Relaxed surfaces of Gd2Co2Mg (Cmmm)

Miller indices refer to the conventional cell with roughly a = 3.8 Å, b = 14.2 Å, c = 4.0 Å. A slab's termination, or an adsorbate's site, needn't be the most stable one. Unless it was free, the lattice is the bulk crystal's, which may come from another functional.

A (010) slab with Co2Gd2 beyond the crystal's formula (4 Co, 4 Gd and 1 Mg atoms, net moment 26.3 μB), relaxed in r2SCAN:
9
Lattice="3.8439 0 0 0 3.9928 0 0 0 25.7628" pbc="T T F"
Gd 0 0 7.735
Co 1.922 1.996 8.727
Co 0 1.996 9.817
Gd 1.922 0 10.867
Mg 0 1.996 12.881
Gd 1.922 0 14.896
Co 0 1.996 15.946
Co 1.922 1.996 17.036
Gd 0 0 18.028

A (010) slab (8 Co, 8 Gd and 4 Mg atoms, net moment 52 μB), relaxed in r2SCAN:
20
Lattice="3.8439 0 0 0 7.9857 0 0 0 29.8191" pbc="T T F"
Mg 1.922 1.996 7.861
Gd 0 4.04 9.746
Gd 0 7.939 9.746
Co 1.922 1.996 10.627
Co 1.922 5.989 10.836
Co 0 1.996 11.771
Co 0 5.989 11.917
Gd 1.922 0.029 12.889
Gd 1.922 3.964 12.889
Mg 0 1.996 14.926
Mg 0 5.989 14.893
Gd 1.922 4.021 16.93
Gd 1.922 7.957 16.93
Co 0 1.996 17.902
Co 0 5.989 18.048
Co 1.922 1.996 18.983
Co 1.922 5.989 19.192
Gd 0 0.047 20.073
Gd 0 3.946 20.073
Mg 1.922 5.989 21.958

A (010) slab with Co2Gd4 beyond the crystal's formula (6 Co, 8 Gd and 2 Mg atoms, net moment 55.6 μB), relaxed in r2SCAN:
16
Lattice="3.9928 0 0 0 7.6877 0 0 0 25.7628" pbc="T T F"
Gd 0 3.874 7.838
Gd 0 7.658 7.838
Co 1.996 5.766 8.837
Co 1.996 0.145 9.817
Co 1.996 3.699 9.817
Gd 0 1.922 10.931
Gd 0 5.766 10.857
Mg 1.996 0 12.881
Mg 1.996 3.844 12.881
Gd 0 5.766 14.832
Gd 0 1.922 14.906
Co 1.996 3.989 15.946
Co 1.996 7.543 15.946
Co 1.996 1.922 16.926
Gd 0 0.03 17.925
Gd 0 3.814 17.925

A (010) slab with Mg beyond the crystal's formula (4 Co, 4 Gd and 3 Mg atoms, net moment 26.2 μB), relaxed in r2SCAN:
11
Lattice="3.8439 0 0 0 3.9928 0 0 0 29.8191" pbc="T T F"
Mg 1.922 1.996 7.75
Gd 0 0 9.726
Co 1.922 1.996 10.7
Co 0 1.996 11.843
Gd 1.922 0 12.877
Mg 0 1.996 14.91
Gd 1.922 0 16.942
Co 0 1.996 17.976
Co 1.922 1.996 19.119
Gd 0 0 20.093
Mg 1.922 1.996 22.069

A (010) slab with Mg3 beyond the crystal's formula (2 Co, 2 Gd and 4 Mg atoms, net moment 12.9 μB), relaxed in r2SCAN:
8
Lattice="3.8439 0 0 0 3.9928 0 0 0 26.6559" pbc="T T F"
Mg 0 0 8.306
Mg 1.922 1.996 9.765
Gd 0 0 11.761
Co 1.922 1.996 12.758
Co 0 1.996 13.898
Gd 1.922 0 14.895
Mg 0 1.996 16.891
Mg 1.922 0 18.35
